Relaxed structures from a DFT study of CHCCH adsorbed on Si-terminated TaSi2(10-12)

They can include metastable forms and reference structures, such as a clean host or a free molecule. Learned potentials proposed many of the starting structures, and made any amorphous part.

A slab (C3H2Si60Ta27), relaxed in rev-vdW-DF2 with the first 45 atoms held:
92
Lattice="14.3049 0 0 -4.6427 10.6756 0 0 0 22.5" pbc="T T F"
Si 10.787 1.638 6
Si 6.519 2.264 6.038
Si -0.298 5.197 6
Si 9.74 5.822 6.038
Si 2.923 8.755 6
Si -1.344 9.381 6.038
Si 13.721 0.529 6.488
Si 2.636 4.087 6.488
Si 5.857 7.646 6.488
Ta 8.317 0.564 6.88
Si 4.068 1.101 6.86
Ta 11.538 4.123 6.88
Si 7.289 4.66 6.86
Ta 0.454 7.681 6.88
Si 10.509 8.218 6.86
Ta 0.257 3.004 7.31
Ta 3.478 6.563 7.31
Ta 6.698 10.121 7.31
Ta 1.67 0.107 7.74
Ta 4.891 3.665 7.74
Ta 8.112 7.224 7.74
Si 9.069 3.049 7.759
Si -2.015 6.607 7.759
Si 1.205 10.166 7.759
Si 12.182 1.921 8.132
Si 1.098 5.48 8.132
Si 4.319 9.038 8.132
Si 6.761 2.045 8.581
Si 2.493 2.671 8.62
Si 9.981 5.604 8.581
Si 5.714 6.229 8.62
Si -1.103 9.162 8.581
Si 8.935 9.788 8.62
Si 9.695 0.936 9.069
Si -1.389 4.494 9.069
Si 1.831 8.053 9.069
Si 0.042 1.508 9.442
Si 3.263 5.067 9.442
Si 6.483 8.625 9.442
Ta 4.291 0.971 9.461
Ta 7.512 4.53 9.461
Ta 10.733 8.088 9.461
Ta 10.536 3.411 9.891
Ta -0.548 6.97 9.891
Ta 2.672 10.528 9.891
Ta 11.941 0.511 10.309
Si 5.057 3.433 10.309
Ta 0.863 4.054 10.327
Si 8.266 6.995 10.309
Ta 4.085 7.628 10.299
Si -2.824 10.571 10.339
Si 8.171 2.325 10.696
Si 11.4 5.879 10.69
Si 0.318 9.429 10.701
Si 2.766 2.489 11.167
Si 12.772 3.104 11.2
Si 5.939 6.014 11.241
Si 1.684 6.628 11.169
Si 9.148 9.569 11.203
Si 4.921 10.198 11.171
Si 5.636 1.324 11.712
Si 8.864 4.898 11.715
Si -2.196 8.475 11.693
Ta 0.279 1.408 12.015
Ta 3.535 4.99 12.021
Ta 6.727 8.519 12.038
Si 10.377 1.912 12.161
Si 2.535 9.053 12.201
Si -0.693 5.46 12.254
Ta 6.549 3.779 12.387
Ta 9.773 7.312 12.384
Ta 3.223 0.301 12.498
Ta 7.895 0.904 12.836
Ta 11.125 4.465 12.831
Si 4.345 7.422 12.93
Ta 0.052 8.036 12.858
Si 12.298 0.153 12.982
Si 1.27 4.028 12.958
Si 4.213 2.711 13.2
Si 7.372 6.213 13.23
Si -3.809 9.619 13.342
Si 12.504 2.441 13.576
Si 8.865 3.289 13.615
Si 1.923 6.459 13.592
Si -2.209 6.856 13.634
Si 4.911 9.797 13.573
Si 0.979 10.432 13.639
C 1.693 1.287 13.826
C 0.998 2.492 14.029
C 1.857 0.019 14.45
H 0.425 2.626 14.959
H -2.427 10.532 15.473

A slab (C3H2Si60Ta27), relaxed in rev-vdW-DF2 with the first 45 atoms held:
92
Lattice="14.3049 0 0 -4.6427 10.6756 0 0 0 22.5" pbc="T T F"
Si 10.787 1.638 6
Si 6.519 2.264 6.038
Si -0.298 5.197 6
Si 9.74 5.822 6.038
Si 2.923 8.755 6
Si -1.344 9.381 6.038
Si 13.721 0.529 6.488
Si 2.636 4.087 6.488
Si 5.857 7.646 6.488
Ta 8.317 0.564 6.88
Si 4.068 1.101 6.86
Ta 11.538 4.123 6.88
Si 7.289 4.66 6.86
Ta 0.454 7.681 6.88
Si 10.509 8.218 6.86
Ta 0.257 3.004 7.31
Ta 3.478 6.563 7.31
Ta 6.698 10.121 7.31
Ta 1.67 0.107 7.74
Ta 4.891 3.665 7.74
Ta 8.112 7.224 7.74
Si 9.069 3.049 7.759
Si -2.015 6.607 7.759
Si 1.205 10.166 7.759
Si 12.182 1.921 8.132
Si 1.098 5.48 8.132
Si 4.319 9.038 8.132
Si 6.761 2.045 8.581
Si 2.493 2.671 8.62
Si 9.981 5.604 8.581
Si 5.714 6.229 8.62
Si -1.103 9.162 8.581
Si 8.935 9.788 8.62
Si 9.695 0.936 9.069
Si -1.389 4.494 9.069
Si 1.831 8.053 9.069
Si 0.042 1.508 9.442
Si 3.263 5.067 9.442
Si 6.483 8.625 9.442
Ta 4.291 0.971 9.461
Ta 7.512 4.53 9.461
Ta 10.733 8.088 9.461
Ta 10.536 3.411 9.891
Ta -0.548 6.97 9.891
Ta 2.672 10.528 9.891
Ta 11.955 0.512 10.3
Si 5.041 3.435 10.306
Ta 0.858 4.066 10.29
Si 8.257 7.004 10.348
Ta 4.086 7.616 10.32
Si -2.799 10.568 10.315
Si 8.182 2.322 10.691
Si 11.426 5.855 10.659
Si 0.314 9.443 10.703
Si 12.762 3.077 11.162
Si 5.988 6.026 11.158
Si 1.694 6.621 11.162
Si 9.196 9.605 11.197
Si 4.935 10.175 11.187
Si 2.7 2.456 11.256
Si 5.632 1.35 11.725
Si 8.839 4.933 11.729
Si -2.21 8.478 11.747
Ta 0.269 1.437 12.012
Ta 3.524 4.956 12.039
Si 10.375 1.94 12.216
Si -0.677 5.48 12.182
Ta 6.796 8.49 12.16
Si 2.514 9.066 12.179
Ta 3.313 0.223 12.411
Ta 6.515 3.76 12.382
Ta 9.833 7.355 12.359
Ta 7.914 0.907 12.823
Ta 11.122 4.492 12.827
Si 12.173 0.336 12.921
Si 1.125 3.857 12.928
Ta 0.056 8.029 12.851
Si 4.298 7.383 12.984
Si 4.108 2.631 13.261
Si -3.764 9.892 13.26
Si 12.801 2.709 13.584
Si 8.846 3.331 13.628
Si 6.376 6.052 13.557
Si 1.768 6.27 13.572
Si -2.166 6.805 13.625
Si 4.846 9.721 13.611
Si 1.002 10.429 13.621
C 8.392 8.08 13.857
C 9.585 8.676 14.327
C 7.215 7.534 14.359
H 6.764 7.922 15.287
H 9.957 8.403 15.322

A slab (C3H2Si60Ta27), relaxed in rev-vdW-DF2 with the first 45 atoms held:
92
Lattice="14.3049 0 0 -4.6427 10.6756 0 0 0 22.5" pbc="T T F"
Si 10.787 1.638 6
Si 6.519 2.264 6.038
Si -0.298 5.197 6
Si 9.74 5.822 6.038
Si 2.923 8.755 6
Si -1.344 9.381 6.038
Si 13.721 0.529 6.488
Si 2.636 4.087 6.488
Si 5.857 7.646 6.488
Ta 8.317 0.564 6.88
Si 4.068 1.101 6.86
Ta 11.538 4.123 6.88
Si 7.289 4.66 6.86
Ta 0.454 7.681 6.88
Si 10.509 8.218 6.86
Ta 0.257 3.004 7.31
Ta 3.478 6.563 7.31
Ta 6.698 10.121 7.31
Ta 1.67 0.107 7.74
Ta 4.891 3.665 7.74
Ta 8.112 7.224 7.74
Si 9.069 3.049 7.759
Si -2.015 6.607 7.759
Si 1.205 10.166 7.759
Si 12.182 1.921 8.132
Si 1.098 5.48 8.132
Si 4.319 9.038 8.132
Si 6.761 2.045 8.581
Si 2.493 2.671 8.62
Si 9.981 5.604 8.581
Si 5.714 6.229 8.62
Si -1.103 9.162 8.581
Si 8.935 9.788 8.62
Si 9.695 0.936 9.069
Si -1.389 4.494 9.069
Si 1.831 8.053 9.069
Si 0.042 1.508 9.442
Si 3.263 5.067 9.442
Si 6.483 8.625 9.442
Ta 4.291 0.971 9.461
Ta 7.512 4.53 9.461
Ta 10.733 8.088 9.461
Ta 10.536 3.411 9.891
Ta -0.548 6.97 9.891
Ta 2.672 10.528 9.891
Ta 11.939 0.518 10.304
Si 5.066 3.445 10.317
Ta 0.863 4.062 10.311
Si 8.27 7 10.311
Ta 4.091 7.636 10.294
Si -2.821 10.572 10.338
Si 8.163 2.317 10.696
Si 11.399 5.883 10.704
Si 0.317 9.449 10.705
Si 2.756 2.462 11.176
Si 5.949 6.018 11.241
Si 1.68 6.652 11.17
Si 4.905 10.188 11.155
Si 12.79 3.094 11.256
Si 9.127 9.584 11.274
Si 8.871 4.914 11.73
Si -2.215 8.484 11.714
Si 5.565 1.38 11.809
Ta 0.294 1.394 12.03
Ta 3.536 5.025 11.977
Ta 6.715 8.526 12.031
Si 10.323 1.92 12.121
Si 2.525 9.068 12.187
Si -0.68 5.454 12.252
Ta 6.542 3.783 12.423
Ta 9.757 7.336 12.382
Ta 3.238 0.27 12.498
Ta 7.877 0.919 12.836
Ta 11.154 4.452 12.843
Ta 0.047 8.039 12.846
Si 12.119 0.34 12.944
Si 1.321 4.035 12.909
Si 4.327 7.457 12.922
Si 7.35 6.228 13.245
Si 4.102 2.845 13.299
Si -3.749 9.707 13.259
Si 8.883 3.303 13.621
Si 1.928 6.455 13.594
Si -2.205 6.845 13.627
Si 4.955 9.848 13.567
Si 0.997 10.397 13.634
Si 12.787 2.564 13.788
C 1.411 2.419 13.934
C 2.762 1.858 14.207
C 0.171 1.968 14.417
H 0.144 1.127 15.129
H 2.934 1.477 15.224

A slab (C3H2Si60Ta27), relaxed in rev-vdW-DF2 with the first 45 atoms held:
92
Lattice="14.3049 0 0 -4.6427 10.6756 0 0 0 22.5" pbc="T T F"
Si 10.787 1.638 6
Si 6.519 2.264 6.038
Si -0.298 5.197 6
Si 9.74 5.822 6.038
Si 2.923 8.755 6
Si -1.344 9.381 6.038
Si 13.721 0.529 6.488
Si 2.636 4.087 6.488
Si 5.857 7.646 6.488
Ta 8.317 0.564 6.88
Si 4.068 1.101 6.86
Ta 11.538 4.123 6.88
Si 7.289 4.66 6.86
Ta 0.454 7.681 6.88
Si 10.509 8.218 6.86
Ta 0.257 3.004 7.31
Ta 3.478 6.563 7.31
Ta 6.698 10.121 7.31
Ta 1.67 0.107 7.74
Ta 4.891 3.665 7.74
Ta 8.112 7.224 7.74
Si 9.069 3.049 7.759
Si -2.015 6.607 7.759
Si 1.205 10.166 7.759
Si 12.182 1.921 8.132
Si 1.098 5.48 8.132
Si 4.319 9.038 8.132
Si 6.761 2.045 8.581
Si 2.493 2.671 8.62
Si 9.981 5.604 8.581
Si 5.714 6.229 8.62
Si -1.103 9.162 8.581
Si 8.935 9.788 8.62
Si 9.695 0.936 9.069
Si -1.389 4.494 9.069
Si 1.831 8.053 9.069
Si 0.042 1.508 9.442
Si 3.263 5.067 9.442
Si 6.483 8.625 9.442
Ta 4.291 0.971 9.461
Ta 7.512 4.53 9.461
Ta 10.733 8.088 9.461
Ta 10.536 3.411 9.891
Ta -0.548 6.97 9.891
Ta 2.672 10.528 9.891
Ta 11.948 0.502 10.293
Si 5.065 3.45 10.315
Ta 0.873 4.076 10.303
Si 8.259 6.996 10.306
Ta 4.084 7.626 10.296
Si -2.83 10.577 10.327
Si 8.172 2.322 10.694
Si 11.402 5.872 10.685
Si 0.33 9.424 10.676
Si 2.763 2.492 11.194
Si 12.8 3.054 11.171
Si 1.678 6.644 11.17
Si 4.908 10.191 11.172
Si 5.928 6.011 11.256
Si 9.135 9.581 11.269
Si 5.639 1.356 11.742
Si 8.857 4.904 11.72
Si -2.201 8.466 11.695
Ta 3.487 5 12.005
Ta 6.728 8.52 12.027
Ta 0.36 1.395 12.16
Si 10.374 1.942 12.183
Si -0.699 5.491 12.21
Si 2.545 9.035 12.187
Ta 3.325 0.235 12.387
Ta 6.542 3.777 12.412
Ta 9.755 7.302 12.374
Ta 7.906 0.915 12.839
Ta 11.134 4.464 12.826
Ta 0.042 8.039 12.831
Si 12.101 0.299 12.923
Si 1.089 3.902 12.919
Si 4.348 7.382 12.941
Si 4.138 2.805 13.245
Si 7.347 6.21 13.256
Si -3.788 9.582 13.326
Si 12.757 2.635 13.593
Si 8.866 3.316 13.623
Si 1.706 6.253 13.588
Si -2.234 6.876 13.625
Si 4.882 9.749 13.576
Si 1.028 10.375 13.602
C 1.915 1.158 13.893
C 3.147 1.651 14.339
C 0.793 0.442 14.352
H 0.239 0.657 15.274
H 3.523 1.327 15.317

A slab (C3H2Si60Ta27), relaxed in rev-vdW-DF2 with the first 45 atoms held:
92
Lattice="14.3049 0 0 -4.6427 10.6756 0 0 0 22.5" pbc="T T F"
Si 10.787 1.638 6
Si 6.519 2.264 6.038
Si -0.298 5.197 6
Si 9.74 5.822 6.038
Si 2.923 8.755 6
Si -1.344 9.381 6.038
Si 13.721 0.529 6.488
Si 2.636 4.087 6.488
Si 5.857 7.646 6.488
Ta 8.317 0.564 6.88
Si 4.068 1.101 6.86
Ta 11.538 4.123 6.88
Si 7.289 4.66 6.86
Ta 0.454 7.681 6.88
Si 10.509 8.218 6.86
Ta 0.257 3.004 7.31
Ta 3.478 6.563 7.31
Ta 6.698 10.121 7.31
Ta 1.67 0.107 7.74
Ta 4.891 3.665 7.74
Ta 8.112 7.224 7.74
Si 9.069 3.049 7.759
Si -2.015 6.607 7.759
Si 1.205 10.166 7.759
Si 12.182 1.921 8.132
Si 1.098 5.48 8.132
Si 4.319 9.038 8.132
Si 6.761 2.045 8.581
Si 2.493 2.671 8.62
Si 9.981 5.604 8.581
Si 5.714 6.229 8.62
Si -1.103 9.162 8.581
Si 8.935 9.788 8.62
Si 9.695 0.936 9.069
Si -1.389 4.494 9.069
Si 1.831 8.053 9.069
Si 0.042 1.508 9.442
Si 3.263 5.067 9.442
Si 6.483 8.625 9.442
Ta 4.291 0.971 9.461
Ta 7.512 4.53 9.461
Ta 10.733 8.088 9.461
Ta 10.536 3.411 9.891
Ta -0.548 6.97 9.891
Ta 2.672 10.528 9.891
Ta 11.947 0.522 10.303
Si 5.043 3.434 10.321
Ta 0.866 4.072 10.302
Si 8.263 6.998 10.304
Ta 4.092 7.623 10.29
Si -2.808 10.562 10.328
Si 8.177 2.33 10.691
Si 11.401 5.876 10.699
Si 0.299 9.442 10.7
Si 1.705 6.615 11.14
Si 2.692 2.431 11.238
Si 12.78 3.078 11.181
Si 9.142 9.584 11.223
Si 4.922 10.191 11.167
Si 5.925 6.013 11.261
Si 5.639 1.34 11.719
Si 8.865 4.924 11.723
Si -2.223 8.453 11.65
Ta 0.293 1.406 12.026
Ta 3.511 4.964 12.018
Ta 6.733 8.521 12.024
Si 10.416 1.927 12.218
Si -0.712 5.499 12.226
Si 2.534 9.014 12.184
Ta 6.539 3.782 12.399
Ta 9.729 7.368 12.386
Ta 3.318 0.167 12.555
Ta 7.944 0.932 12.829
Ta 11.138 4.467 12.838
Ta 0.053 8.026 12.801
Si 12.226 0.252 12.949
Si 1.093 3.828 12.942
Si 4.338 7.41 12.926
Si 4.119 2.73 13.196
Si 7.361 6.23 13.248
Si -3.794 9.798 13.247
Si 1.699 6.198 13.548
Si 12.727 2.61 13.588
Si 8.879 3.324 13.625
Si -2.344 6.898 13.646
Si 4.942 9.791 13.577
Si 1.151 10.5 13.715
C -1.043 9.388 14.295
C -1.338 8.081 14.708
C -0.395 10.565 14.743
H 3.994 0.464 15.64
H -0.967 7.745 15.683
